Relaxed crystal structures

DyGa (Cmcm), relaxed in PBE:
{"group": "Cmcm", "cell": {"a": 4.343, "b": 10.899, "c": 4.06}, "sites": [["Dy", "4c", 0, 0.1395, 0.25], ["Ga", "4c", 0, 0.4235, 0.25]]}

DyPd2Ga (Pnma), relaxed in PBE:
{"group": "Pnma", "cell": {"a": 7.342, "b": 7.185, "c": 5.622}, "sites": [["Dy", "4c", 0.0284, 0.25, 0.144], ["Pd", "8d", 0.1837, 0.0516, 0.5886], ["Ga", "4c", 0.3841, 0.25, 0.8585]]}

DyAuGa (Pnma), relaxed in PBE:
{"group": "Pnma", "cell": {"a": 7.146, "b": 4.509, "c": 7.777}, "sites": [["Dy", "4c", 0.002, 0.25, 0.7141], ["Au", "4c", 0.2856, 0.25, 0.4153], ["Ga", "4c", 0.1964, 0.25, 0.0851]]}

DyPt2Ga (Pnma), relaxed in PBE:
{"group": "Pnma", "cell": {"a": 7.308, "b": 7.165, "c": 5.654}, "sites": [["Dy", "4c", 0.0256, 0.25, 0.1446], ["Pt", "8d", 0.1872, 0.0512, 0.584], ["Ga", "4c", 0.3845, 0.25, 0.859]]}

DyPd2Ga (Fm-3m), relaxed in PBE:
{"group": "Fm-3m", "cell": {"a": 6.626}, "sites": [["Dy", "4a", 0, 0, 0], ["Ga", "4b", 0.5, 0.5, 0.5], ["Pd", "8c", 0.25, 0.25, 0.25]]}

DyPt2Ga (P63/mmc), relaxed in PBE:
{"group": "P6_3/mmc", "cell": {"a": 4.387, "c": 9.113}, "sites": [["Dy", "2c", "1/3", "2/3", 0.25], ["Ga", "2a", 0, 0, 0], ["Pt", "4f", "1/3", "2/3", 0.5845]]}

DyAu2Ga (P21/c), relaxed in PBE:
{"group": "P2_1/n", "cell": {"a": 5.56, "b": 8.006, "c": 7.214, "beta": 93.37}, "sites": [["Dy", "4e", 0.142, 0.0508, 0.2635], ["Au", "4e", 0.6097, 0.1645, 0.0307], ["Au", "4e", 0.6196, 0.2088, 0.4369], ["Ga", "4e", 0.856, 0.398, 0.2062]]}

DyPd2Ga (P63/mmc), relaxed in PBE:
{"group": "P6_3/mmc", "cell": {"a": 4.404, "c": 9.032}, "sites": [["Dy", "2c", "1/3", "2/3", 0.25], ["Ga", "2a", 0, 0, 0], ["Pd", "4f", "1/3", "2/3", 0.581]]}

DyNiGa (Pnma), relaxed in PBE:
{"group": "Pnma", "cell": {"a": 6.849, "b": 4.281, "c": 7.375}, "sites": [["Dy", "4c", 0.0198, 0.25, 0.6945], ["Ni", "4c", 0.2872, 0.25, 0.4026], ["Ga", "4c", 0.1729, 0.25, 0.076]]}
